Relaxed structures from a DFT study of AlN (P63mc); wurtzite structure, in compression along [0001]

They can include metastable forms, forms that only their symmetry keeps from distorting, and reference structures, such as a clean host or a free molecule. Many lattices were held, and may come from another functional.

The crystal (AlN), relaxed in r2SCAN with its compressive strain held at 0.8% and its other strains free:
{"group": "P6_3mc", "cell": {"a": 3.11, "c": 4.936}, "sites": [["Al", "2b", "1/3", "2/3", 0.9968], ["N", "2b", "1/3", "2/3", 0.3802]]}

The crystal (AlN), relaxed in r2SCAN with its compressive strain held at 2% and its other strains free:
{"group": "P6_3mc", "cell": {"a": 3.118, "c": 4.876}, "sites": [["Al", "2b", "1/3", "2/3", 0.9953], ["N", "2b", "1/3", "2/3", 0.3817]]}

The crystal (AlN), relaxed in r2SCAN with its compressive strain held at 4% and its other strains free:
{"group": "P6_3mc", "cell": {"a": 3.133, "c": 4.776}, "sites": [["Al", "2b", "1/3", "2/3", 0.9923], ["N", "2b", "1/3", "2/3", 0.3847]]}

The crystal (AlN), relaxed in r2SCAN with its compressive strain held at 6% and its other strains free:
{"group": "P6_3mc", "cell": {"a": 3.15, "c": 4.677}, "sites": [["Al", "2b", "1/3", "2/3", 0.9886], ["N", "2b", "1/3", "2/3", 0.3884]]}

The crystal (AlN), relaxed in r2SCAN with its compressive strain held at 10% and its other strains free:
{"group": "P6_3mc", "cell": {"a": 3.194, "c": 4.478}, "sites": [["Al", "2b", "1/3", "2/3", 0.9784], ["N", "2b", "1/3", "2/3", 0.3986]]}

The crystal (AlN), relaxed in r2SCAN with its compressive strain held at 8% and its other strains free:
{"group": "P6_3mc", "cell": {"a": 3.171, "c": 4.577}, "sites": [["Al", "2b", "1/3", "2/3", 0.984], ["N", "2b", "1/3", "2/3", 0.393]]}

The crystal (AlN), relaxed in r2SCAN with its compressive strain held at 9.5% and its other strains free:
{"group": "P6_3mc", "cell": {"a": 3.188, "c": 4.503}, "sites": [["Al", "2b", "1/3", "2/3", 0.9799], ["N", "2b", "1/3", "2/3", 0.3971]]}

The crystal (AlN), relaxed in r2SCAN with its compressive strain held at 9% and its other strains free:
{"group": "P6_3mc", "cell": {"a": 3.182, "c": 4.528}, "sites": [["Al", "2b", "1/3", "2/3", 0.9813], ["N", "2b", "1/3", "2/3", 0.3957]]}

The crystal (AlN), relaxed in r2SCAN with its compressive strain held at 8.64% and its other strains free:
{"group": "P6_3mc", "cell": {"a": 3.178, "c": 4.546}, "sites": [["Al", "2b", "1/3", "2/3", 0.9823], ["N", "2b", "1/3", "2/3", 0.3947]]}

The crystal (AlN), relaxed in PBEsol with its compressive strain held at 0.8% and its other strains free:
{"group": "P6_3mc", "cell": {"a": 3.12, "c": 4.945}, "sites": [["Al", "2b", "1/3", "2/3", 0.9965], ["N", "2b", "1/3", "2/3", 0.3805]]}

The crystal (AlN), relaxed in PBEsol with its compressive strain held at 2% and its other strains free:
{"group": "P6_3mc", "cell": {"a": 3.128, "c": 4.885}, "sites": [["Al", "2b", "1/3", "2/3", 0.9949], ["N", "2b", "1/3", "2/3", 0.3821]]}

The crystal (AlN), relaxed in PBEsol with its compressive strain held at 4% and its other strains free:
{"group": "P6_3mc", "cell": {"a": 3.144, "c": 4.785}, "sites": [["Al", "2b", "1/3", "2/3", 0.9918], ["N", "2b", "1/3", "2/3", 0.3852]]}

The crystal (AlN), relaxed in PBEsol with its compressive strain held at 6% and its other strains free:
{"group": "P6_3mc", "cell": {"a": 3.163, "c": 4.686}, "sites": [["Al", "2b", "1/3", "2/3", 0.9879], ["N", "2b", "1/3", "2/3", 0.3891]]}

The crystal (AlN), relaxed in PBEsol with its compressive strain held at 10% and its other strains free:
{"group": "P6_3mc", "cell": {"a": 3.208, "c": 4.486}, "sites": [["Al", "2b", "1/3", "2/3", 0.9771], ["N", "2b", "1/3", "2/3", 0.3999]]}

The crystal (AlN), relaxed in PBEsol with its compressive strain held at 9% and its other strains free:
{"group": "P6_3mc", "cell": {"a": 3.196, "c": 4.536}, "sites": [["Al", "2b", "1/3", "2/3", 0.9803], ["N", "2b", "1/3", "2/3", 0.3967]]}

The crystal (AlN), relaxed in PBEsol with its compressive strain held at 8% and its other strains free:
{"group": "P6_3mc", "cell": {"a": 3.184, "c": 4.586}, "sites": [["Al", "2b", "1/3", "2/3", 0.983], ["N", "2b", "1/3", "2/3", 0.394]]}

The crystal (AlN), relaxed in RPBE with its compressive strain held at 0.8% and its other strains free:
{"group": "P6_3mc", "cell": {"a": 3.151, "c": 5.004}, "sites": [["Al", "2b", "1/3", "2/3", 0.9969], ["N", "2b", "1/3", "2/3", 0.3801]]}

The crystal (AlN), relaxed in RPBE with its compressive strain held at 2% and its other strains free:
{"group": "P6_3mc", "cell": {"a": 3.159, "c": 4.944}, "sites": [["Al", "2b", "1/3", "2/3", 0.9954], ["N", "2b", "1/3", "2/3", 0.3816]]}

The crystal (AlN), relaxed in RPBE with its compressive strain held at 4% and its other strains free:
{"group": "P6_3mc", "cell": {"a": 3.174, "c": 4.843}, "sites": [["Al", "2b", "1/3", "2/3", 0.9925], ["N", "2b", "1/3", "2/3", 0.3845]]}

The crystal (AlN), relaxed in RPBE with its compressive strain held at 6% and its other strains free:
{"group": "P6_3mc", "cell": {"a": 3.191, "c": 4.742}, "sites": [["Al", "2b", "1/3", "2/3", 0.9889], ["N", "2b", "1/3", "2/3", 0.3881]]}

The crystal (AlN), relaxed in RPBE with its compressive strain held at 10% and its other strains free:
{"group": "P6_3mc", "cell": {"a": 3.235, "c": 4.54}, "sites": [["Al", "2b", "1/3", "2/3", 0.979], ["N", "2b", "1/3", "2/3", 0.398]]}

The crystal (AlN), relaxed in RPBE with its compressive strain held at 12% and its other strains free:
{"group": "P6_3mc", "cell": {"a": 3.262, "c": 4.439}, "sites": [["Al", "2b", "1/3", "2/3", 0.9716], ["N", "2b", "1/3", "2/3", 0.4054]]}

The crystal (AlN), relaxed in RPBE with its compressive strain held at 8% and its other strains free:
{"group": "P6_3mc", "cell": {"a": 3.211, "c": 4.641}, "sites": [["Al", "2b", "1/3", "2/3", 0.9845], ["N", "2b", "1/3", "2/3", 0.3925]]}

The crystal (AlN), relaxed in RPBE with its compressive strain held at 8.8% and its other strains free:
{"group": "P6_3mc", "cell": {"a": 3.22, "c": 4.601}, "sites": [["Al", "2b", "1/3", "2/3", 0.9824], ["N", "2b", "1/3", "2/3", 0.3946]]}
